Relaxed structures from a DFT study of a vacancy of Hf in HfZrO4 (Pc); polar orthorhombic phase, Hf and Zr in alternate (001) planes

They can include metastable forms, forms that only their symmetry keeps from distorting, and reference structures, such as a clean host or a free molecule. Many lattices were held, and may come from another functional. Learned potentials proposed many of the starting structures, and made any amorphous part.

A supercell with the defect (23 Hf, 96 O and 24 Zr atoms, charge -1, net moment 1 μB), relaxed in HSE06:
143
Lattice="-5.2731 -10.1022 5.0861 -5.25 5.0511 -10.1482 5.2808 -5.0511 -10.1641" pbc="T T T"
Zr -0.144 -1.195 -17.759
O -1.405 -4.867 -16.487
O -1.362 0.253 -16.487
O -0.708 -2.164 -15.955
O -3.315 -2.904 -15.886
Hf -2.442 -6.215 -15.226
Hf 0.147 -3.832 -15.219
Hf -2.492 -1.123 -15.226
O -3.822 -5.262 -13.954
O -1.197 -4.89 -13.977
O -1.179 0.171 -13.978
O -3.754 -0.287 -13.857
O -4.562 -7.943 -13.413
O -1.923 -7.255 -13.443
O -4.56 -2.894 -13.387
O 0.721 -2.854 -13.428
O -1.878 -2.222 -13.413
Zr -2.783 -8.929 -12.668
Zr -5.426 -6.256 -12.673
Zr -0.17 -6.256 -12.691
Zr -2.793 -3.856 -12.695
Zr 2.491 -3.84 -12.681
Zr -0.159 -1.171 -12.688
Zr -2.836 1.167 -12.681
O 1.219 -5.239 -11.453
O -4.022 -10.309 -11.395
O -1.393 -9.949 -11.404
O -4.05 -5.239 -11.4
O -1.407 -4.882 -11.432
O 3.852 -4.87 -11.412
O -1.388 0.185 -11.406
O -4.017 -0.215 -11.345
O -3.393 -7.891 -10.894
O -6.096 -7.268 -10.854
O -0.732 -7.282 -10.915
O 1.925 -2.86 -10.891
O -5.973 -2.175 -10.861
O -0.701 -2.178 -10.852
O -3.308 -2.87 -10.836
O -3.261 2.13 -10.677
Hf 2.811 -6.259 -10.174
Hf 0.175 -3.892 -10.19
Hf -5.048 -3.825 -10.159
Hf -2.439 -11.286 -10.136
Hf -5.086 -8.939 -10.141
Hf 0.215 -8.918 -10.137
Hf -2.443 -6.23 -10.144
Hf -2.436 -1.161 -10.136
Hf -5.045 1.187 -10.138
O 1.422 -5.231 -8.978
O -3.813 -10.267 -8.892
O -1.168 -9.947 -8.899
O -3.832 -5.25 -8.887
O -1.185 -4.872 -8.932
O 4.05 -4.877 -8.898
O -6.462 -4.845 -8.883
O -6.44 0.183 -8.875
O -1.178 0.214 -8.889
O -3.799 -0.195 -8.831
O -1.918 -7.27 -8.406
O -7.193 -7.218 -8.353
O 0.753 -2.883 -8.404
O -1.925 -12.262 -8.331
O -4.572 -7.925 -8.341
O 0.707 -7.918 -8.344
O 3.329 -7.218 -8.334
O -4.552 -2.859 -8.343
O -7.198 -2.173 -8.322
O -1.845 -2.187 -8.312
O -4.551 2.146 -8.257
Zr -0.066 -1.158 -7.751
Zr 2.464 -3.986 -7.695
Zr -0.142 -11.279 -7.605
Zr -2.768 -8.906 -7.604
Zr 2.464 -8.897 -7.594
Zr -5.413 -6.242 -7.589
Zr -2.765 -3.893 -7.624
Zr -8.064 -3.847 -7.564
Zr -5.418 -1.175 -7.602
Zr -2.776 1.169 -7.571
Zr -0.141 -6.181 -7.536
O 1.416 -5.369 -6.47
O -1.538 -5.017 -6.467
O -4.034 -10.286 -6.332
O 1.217 -10.293 -6.328
O -1.407 -9.933 -6.332
O -9.303 -5.238 -6.291
O -4.096 -5.181 -6.338
O -6.696 -4.868 -6.326
O -4.08 -0.162 -6.291
O -1.38 -0.135 -6.317
O -0.722 -12.317 -5.794
O -3.362 -7.888 -5.818
O -0.708 -7.272 -5.788
O -5.974 -7.222 -5.775
O -8.631 -2.851 -5.781
O -3.231 -2.842 -5.791
O 1.635 -2.765 -5.782
O -5.973 -2.199 -5.794
O 0.354 -2.441 -5.743
O -3.323 2.149 -5.746
Hf 0.173 -13.993 -5.064
Hf -2.435 -11.298 -5.069
Hf -5.07 -8.903 -5.1
Hf -2.425 -6.184 -5.066
Hf -5.1 -3.882 -5.066
Hf 0.186 -8.92 -5.041
Hf -7.722 -6.235 -5.035
Hf -2.606 -1.129 -4.954
O -3.83 -10.281 -3.829
O -1.2 -9.961 -3.804
O -3.903 -5.263 -3.822
O -9.113 -5.242 -3.78
O -6.477 -4.863 -3.8
O -1.353 -4.923 -3.762
O -3.892 -0.146 -3.786
O -1.248 0.21 -3.83
O -1.945 -12.301 -3.252
O -4.562 -7.94 -3.261
O -1.902 -7.288 -3.292
O -4.524 -2.842 -3.324
O -1.924 -2.156 -3.28
O -7.204 -7.219 -3.207
O 0.714 -2.892 -2.81
Zr -0.146 -6.131 -2.613
Zr -2.755 -3.922 -2.59
Zr -2.772 -8.888 -2.525
Zr -5.426 -6.246 -2.527
Zr -0.17 -1.218 -2.492
O -4.025 -10.29 -1.263
O -4.031 -5.25 -1.255
O -1.388 -9.883 -1.245
O -1.385 -4.834 -1.239
O -3.352 -7.914 -0.692
O -6.016 -7.337 -0.735
O -3.357 -2.865 -0.729
O -0.71 -2.153 -0.603
Hf -5.082 -8.955 0.03
Hf -2.426 -6.216 0.005
Hf -2.383 -11.155 0.081
O -3.856 -10.29 1.293
O -3.825 -5.231 1.277
O -4.586 -7.933 1.812
